Relaxed structures from a DFT study of Ruddlesden-Popper Sr3Ti2O7 with 2 Ca for Sr in 2 formula units; lowest arrangement found, stress-free

They can include metastable forms, forms that only their symmetry keeps from distorting, and reference structures, such as a clean host or a free molecule. Many lattices were held, and may come from another functional. Learned potentials proposed many of the starting structures, and made any amorphous part.

A crystal, started in the Ruddlesden–Popper n = 2 structure (2 Ca, 14 O, 4 Sr and 4 Ti atoms), loosely relaxed in PBEsol with the lattice free:
24
Lattice="3.8863 3.8791 -0.0005 3.8749 -3.8677 -0.0065 -1.934 -1.9474 -9.9126" pbc="T T T"
O 1.976 -5.648 -9.911
Sr 3.828 -3.859 -9.895
O 1.878 -2.09 -9.911
Sr 3.816 0.019 -9.901
O 1.925 0.007 -8.064
O 3.855 -1.936 -8.026
O 1.899 -3.866 -7.855
O -0.025 -1.921 -7.91
Ti 1.901 -1.937 -7.928
Ti 5.779 -1.911 -7.934
Sr 3.867 -3.846 -6.206
Sr 3.827 -0.004 -6.203
O 5.728 -2.004 -5.973
O 1.989 -1.854 -5.968
O -0.093 -0.295 -3.852
O 3.898 0.339 -3.855
Ca 1.754 -1.943 -3.638
Ca 2.094 1.932 -3.636
O 4.072 -1.917 -2.19
Ti 3.834 -3.855 -1.983
O 1.925 -0.181 -2.019
Ti 3.846 -0.005 -1.979
O 5.804 0.227 -1.914
O 3.682 1.958 -1.74

A crystal, started in the Ruddlesden–Popper n = 2 structure (CaSr2Ti2O7), loosely relaxed in PBEsol with the lattice free:
{"group": "Pc", "cell": {"a": 10.313, "b": 5.483, "c": 5.472, "beta": 105.05}, "sites": [["Ca", "2a", 0.382, 0.219, 0.2063], ["O", "2a", 0.0125, 0.26, 0.4899], ["O", "2a", 0.2042, 0.0381, 0.8705], ["O", "2a", 0.2157, 0.4612, 0.3018], ["O", "2a", 0.402, 0.2171, 0.6688], ["O", "2a", 0.616, 0.2492, 0.299], ["O", "2a", 0.8147, 0.4959, 0.6522], ["O", "2a", 0.8184, 0.0027, 0.1472], ["Sr", "2a", 0.0108, 0.2476, 0.0038], ["Sr", "2a", 0.6395, 0.2508, 0.8159], ["Ti", "2a", 0.2119, 0.2553, 0.6078], ["Ti", "2a", 0.8133, 0.251, 0.4022]]}

A crystal, started in the Ruddlesden–Popper n = 2 structure (CaSr2Ti2O7), loosely relaxed in PBEsol with the lattice free:
{"group": "Pc", "cell": {"a": 10.289, "b": 5.48, "c": 5.477, "beta": 104.91}, "sites": [["Ca", "2a", 0.3729, 0.2309, 0.2171], ["O", "2a", 0.0047, 0.2738, 0.5031], ["O", "2a", 0.188, 0.0305, 0.3109], ["O", "2a", 0.2176, 0.4645, 0.8935], ["O", "2a", 0.3934, 0.2025, 0.6721], ["O", "2a", 0.6077, 0.2491, 0.3091], ["O", "2a", 0.8041, 0.4978, 0.1531], ["O", "2a", 0.8127, 0.0025, 0.662], ["Sr", "2a", 0.0023, 0.2496, 0.001], ["Sr", "2a", 0.6309, 0.2464, 0.8216], ["Ti", "2a", 0.2044, 0.2488, 0.6167], ["Ti", "2a", 0.8052, 0.2528, 0.4059]]}

A crystal, started in the Ruddlesden–Popper n = 2 structure (CaSr2Ti2O7), loosely relaxed in PBEsol with the lattice free:
{"group": "P-1", "cell": {"a": 5.478, "b": 5.501, "c": 10.25, "alpha": 105.25, "beta": 90.01, "gamma": 90.11}, "sites": [["Ca", "2i", 0.2745, 0.5452, 0.6319], ["O", "2i", 0.0098, 0.604, 0.1881], ["O", "2i", 0.0174, 0.8734, 0.7817], ["O", "2i", 0.2347, 0.2175, 0.0006], ["O", "2i", 0.258, 0.1057, 0.6105], ["O", "2i", 0.2743, 0.4755, 0.3974], ["O", "2i", 0.491, 0.0954, 0.2036], ["O", "2i", 0.4929, 0.4185, 0.8201], ["Sr", "2i", 0.248, 0.9311, 0.3724], ["Sr", "2i", 0.2514, 0.7478, 0.9983], ["Ti", "2i", 0.242, 0.3539, 0.202], ["Ti", "2i", 0.2546, 0.1464, 0.8022]]}

A crystal, started in the Ruddlesden–Popper n = 2 structure (CaSr2Ti2O7), loosely relaxed in PBEsol with the lattice free:
{"group": "P2_1", "cell": {"a": 5.509, "b": 5.474, "c": 10.24, "beta": 105.3}, "sites": [["Ca", "2a", 0.0451, 0.9838, 0.6316], ["O", "2a", 0.0223, 0.5199, 0.6018], ["O", "2a", 0.0882, 0.2541, 0.1823], ["O", "2a", 0.0966, 0.7565, 0.185], ["O", "2a", 0.284, 0.5027, 0.9992], ["O", "2a", 0.3817, 0.2416, 0.7857], ["O", "2a", 0.3931, 0.4977, 0.3898], ["O", "2a", 0.3953, 0.7501, 0.7908], ["Sr", "2a", 0.2475, 0.9999, 0.998], ["Sr", "2a", 0.4298, 0.9977, 0.3722], ["Ti", "2a", 0.1463, 0.4962, 0.7976], ["Ti", "2a", 0.3535, 0.496, 0.198]]}

A crystal, started in the Ruddlesden–Popper n = 2 structure (CaSr2Ti2O7), loosely relaxed in PBEsol with the lattice free:
{"group": "Cm", "cell": {"a": 5.5, "b": 19.769, "c": 5.484, "beta": 90.13}, "sites": [["Ca", "4b", 0.482, 0.1844, 0.0146], ["O", "2a", 0.0349, 0.5, 0.5015], ["O", "2a", 0.4706, 0.5, 0.9681], ["O", "4b", 0.0465, 0.1986, 0.9955], ["O", "4b", 0.2364, 0.3908, 0.7527], ["O", "4b", 0.2435, 0.0949, 0.7308], ["O", "4b", 0.2557, 0.0897, 0.2306], ["O", "4b", 0.2575, 0.3988, 0.2434], ["O", "4b", 0.4724, 0.1949, 0.456], ["Sr", "2a", 0.002, 0.5, 0.9912], ["Sr", "2a", 0.0035, 0, 0.4875], ["Sr", "4b", 0.006, 0.1859, 0.4909], ["Ti", "4b", 0.0001, 0.4004, 0.4976], ["Ti", "4b", 0.4987, 0.3997, 0.9938]]}

A crystal, started in the Ruddlesden–Popper n = 2 structure (CaSr2Ti2O7), relaxed in PBEsol with the lattice free:
{"group": "Cc", "cell": {"a": 19.803, "b": 5.496, "c": 5.481, "beta": 90.62}, "sites": [["Ca", "4a", 0.0545, 0.2678, 0.0254], ["O", "4a", 0.0441, 0.3076, 0.4654], ["O", "4a", 0.1297, 0.0316, 0.7725], ["O", "4a", 0.1484, 0.4735, 0.2126], ["O", "4a", 0.2383, 0.216, 0.4932], ["O", "4a", 0.3315, 0.4979, 0.7479], ["O", "4a", 0.3417, 0.0016, 0.2445], ["O", "4a", 0.4371, 0.2743, 0.4985], ["Sr", "4a", 0.2396, 0.2501, 0.9916], ["Sr", "4a", 0.4257, 0.2547, 0.9994], ["Ti", "4a", 0.1384, 0.2517, 0.5076], ["Ti", "4a", 0.3382, 0.2489, 0.4959]]}

A crystal, started in the Ruddlesden–Popper n = 2 structure (CaSr2Ti2O7), relaxed in r2SCAN+rVV10 with the lattice free:
{"group": "Cc", "cell": {"a": 19.907, "b": 5.494, "c": 5.479, "beta": 90.5}, "sites": [["Ca", "4a", 0.0545, 0.2664, 0.0197], ["O", "4a", 0.0442, 0.3008, 0.4716], ["O", "4a", 0.1312, 0.0294, 0.7713], ["O", "4a", 0.1473, 0.4746, 0.2152], ["O", "4a", 0.2385, 0.2212, 0.494], ["O", "4a", 0.3323, 0.4982, 0.7478], ["O", "4a", 0.3407, 0.0014, 0.2448], ["O", "4a", 0.4369, 0.2695, 0.4981], ["Sr", "4a", 0.2394, 0.2503, 0.9923], ["Sr", "4a", 0.4257, 0.2534, 0.999], ["Ti", "4a", 0.1386, 0.2514, 0.5049], ["Ti", "4a", 0.338, 0.249, 0.4959]]}

A crystal, started in the Ruddlesden–Popper n = 2 structure (CaSr2Ti2O7), relaxed in LDA with the lattice free:
{"group": "Cc", "cell": {"a": 19.609, "b": 5.445, "c": 5.425, "beta": 90.66}, "sites": [["Ca", "4a", 0.0545, 0.2678, 0.0251], ["O", "4a", 0.0438, 0.3096, 0.4648], ["O", "4a", 0.1294, 0.0319, 0.7746], ["O", "4a", 0.1487, 0.4729, 0.2136], ["O", "4a", 0.2383, 0.2148, 0.4935], ["O", "4a", 0.3313, 0.4979, 0.7479], ["O", "4a", 0.3419, 0.0016, 0.2446], ["O", "4a", 0.4374, 0.275, 0.4988], ["Sr", "4a", 0.2396, 0.2504, 0.9906], ["Sr", "4a", 0.4258, 0.2546, 0.9995], ["Ti", "4a", 0.1384, 0.2513, 0.5061], ["Ti", "4a", 0.3383, 0.2489, 0.4956]]}
